Relaxed surfaces of CdSn2As2 (R-3m)

Miller indices refer to the conventional cell with roughly a = 4.0 Å, c = 25.9 Å. A slab's termination, or an adsorbate's site, needn't be the most stable one. Unless it was free, the lattice is the bulk crystal's, which may come from another functional.

A (0001) slab (4 As, 2 Cd and 4 Sn atoms), relaxed in r2SCAN:
10
Lattice="4.0541 0 0 -2.0271 3.511 0 0 0 29.4332" pbc="T T F"
Sn 0 0 7.144
As 2.027 1.17 8.642
Cd 0 2.341 10.339
As 0 0 12.116
Sn 2.027 1.17 13.562
Sn 0 2.341 15.871
As 0 0 17.318
Cd 2.027 1.17 19.094
As 0 2.341 20.791
Sn 0 0 22.289

A (01-15) slab (10 As, 5 Cd and 10 Sn atoms), relaxed in r2SCAN:
25
Lattice="4.0541 0 0 2.0271 10.4596 0 0 0 26.3294" pbc="T T F"
As 4.061 0.544 7.088
Cd 2.029 2.504 7.283
As 4.043 4.612 7.265
Sn 2.027 6.473 7.427
Sn 4.05 9.136 7.412
Cd 4.057 0.723 9.801
Sn 4.057 4.552 9.999
As 4.059 9.028 10.188
As 2.032 2.685 10.325
Sn 2.03 7.206 10.393
Sn 2.025 2.643 13.023
As 2.029 7.036 13.082
As 4.053 0.773 13.247
Cd 4.054 9.134 13.165
Sn 4.056 5.165 13.307
Sn 4.051 0.602 15.936
As 4.05 5.124 16.005
As 4.05 9.24 16.141
Sn 2.024 3.257 16.33
Cd 2.025 7.085 16.528
Sn 4.054 1.335 18.902
Sn 4.058 9.132 18.918
Cd 4.053 5.304 19.046
As 2.038 3.196 19.065
As 2.02 7.264 19.241

A (0 1 -1 11) slab (12 As, 6 Cd and 12 Sn atoms), relaxed in r2SCAN:
30
Lattice="4.0541 0 0 2.0271 15.5207 0 0 0 26.8658" pbc="T T F"
Sn 4.054 3.083 7.293
As 2.027 4.852 7.9
Cd 4.054 6.655 8.593
Sn 2.027 0.025 9.118
As 2.027 8.62 9.253
As 4.054 1.772 9.768
Sn 4.054 10.334 10.038
Cd 2.027 3.844 10.404
Sn 2.027 12.678 11.136
As 4.054 5.784 11.417
As 4.054 14.459 11.68
Sn 2.027 7.59 11.781
Cd 4.054 0.903 12.433
Sn 4.054 9.884 13.022
As 2.027 2.932 13.208
As 2.027 11.596 13.658
Sn 4.054 4.644 13.843
Cd 4.054 13.626 14.433
Sn 2.027 6.938 15.085
As 4.054 0.069 15.186
As 4.054 8.744 15.449
Sn 2.027 1.85 15.73
Cd 2.027 10.684 16.462
Sn 4.054 4.194 16.827
As 4.054 12.756 17.097
As 2.027 5.908 17.613
Sn 2.027 14.503 17.748
Cd 4.054 7.873 18.272
As 2.027 9.676 18.966
Sn 4.054 11.445 19.573

A (01-18) slab (12 As, 6 Cd and 12 Sn atoms), relaxed in r2SCAN:
30
Lattice="4.0541 0 0 0 12.7601 0 0 0 27.8106" pbc="T T F"
Sn 0 3.8 7.152
As 2.027 5.68 7.233
Cd 0 7.514 7.92
As 2.027 9.566 8.32
Sn 0 11.345 8.899
Sn 2.027 1.167 9.576
As 0 3.02 9.881
Cd 2.027 5.155 9.911
As 0 6.994 10.864
Sn 2.027 8.883 10.967
Sn 0 11.363 11.937
As 2.027 0.428 12.223
Cd 0 2.53 12.665
As 2.027 4.5 13.3
Sn 0 6.359 13.494
Sn 2.027 8.736 14.317
As 0 10.595 14.511
Cd 2.027 12.565 15.145
As 0 1.907 15.588
Sn 2.027 3.733 15.873
Sn 0 6.212 16.844
As 2.027 8.101 16.946
Cd 0 9.941 17.899
As 2.027 12.075 17.929
Sn 0 1.168 18.235
Sn 2.027 3.75 18.912
As 0 5.53 19.491
Cd 2.027 7.581 19.89
As 0 9.415 20.578
Sn 2.027 11.295 20.658
